Relaxed structures from a DFT study of the aqueous cleavage of the Ge-H bond of Ge(SiH3)2F-H (a cluster model of SiGe) by OH⁻; 3 further explicit waters

They can include metastable forms and fragments. Learned potentials proposed many of the starting structures.

The reactants' complex (1 F, 1 Ge, 14 H, 4 O and 2 Si atoms, charge -1, singlet), relaxed in B3LYP-D4 in a continuum of water:
22
pbc="F F F"
F 3.362 -0.456 0.099
Ge 1.499 -0.4 0.325
Si 1.366 0.368 2.586
Si 0.963 -2.685 -0.143
H 1.201 0.625 -0.782
O -1.739 1.94 -2.222
O -1.966 -0.59 -1.931
O -1.022 -0.252 0.602
O -1.45 2.421 0.274
H 0.58 1.625 2.667
H 0.705 -0.667 3.42
H 2.729 0.617 3.125
H 2.213 -3.472 -0.305
H 0.179 -3.255 0.983
H 0.162 -2.794 -1.389
H -1.845 0.426 -2.11
H -1.29 -1.032 -2.466
H -1.385 -0.501 -0.288
H -1.173 0.729 0.615
H -1.53 2.28 -0.753
H -0.623 2.908 0.405
H -0.935 2.165 -2.712

The products' complex (1 F, 1 Ge, 14 H, 4 O and 2 Si atoms, charge -1, singlet), relaxed in B3LYP-D4 in a continuum of water:
22
pbc="F F F"
F -1.226 -2.418 0.203
Ge -0.477 -0.493 0.391
Si 1.328 -1.322 -0.938
Si -0.814 -0.856 2.733
H 2.487 -0.036 2.047
O -2.014 -0.024 -0.534
O -1.284 0.925 -3.045
O 0.81 2.439 -1.929
O 0.115 1.353 0.405
H 0.796 -1.803 -2.241
H 1.969 -2.471 -0.246
H 2.376 -0.303 -1.209
H -0.009 -2.02 3.187
H -2.25 -1.153 2.986
H -0.432 0.321 3.561
H -2.525 -0.843 -0.64
H -0.535 1.501 -2.778
H 2.623 -0.754 2.26
H 0.556 2.084 -1.027
H 0.601 3.384 -1.896
H -0.493 1.925 0.897
H -1.601 0.563 -2.185

An intermediate (1 F, 1 Ge, 14 H, 4 O and 2 Si atoms, charge -1, singlet), relaxed in B3LYP-D4 in a continuum of water:
22
pbc="F F F"
F -0.673 2.071 0.114
Ge -0.053 0.102 -0.999
Si -0.739 1.447 -2.847
Si -1.776 -0.646 0.47
H 1.317 0.452 -0.4
O 1.568 -0.779 2.509
O 0.702 1.817 2.242
O 0.577 -1.529 -1.795
O 1.677 -2.724 0.448
H -0.615 0.718 -4.141
H 0.087 2.68 -2.941
H -2.162 1.848 -2.69
H -1.985 -2.119 0.36
H -1.481 -0.336 1.891
H -3.06 0.011 0.104
H 1.248 0.15 2.381
H 0.165 1.95 1.398
H 1.461 2.413 2.16
H -0.147 -2.03 -2.201
H 1.606 -2.002 1.109
H 1.285 -2.353 -0.379
H 0.999 -1.139 3.206
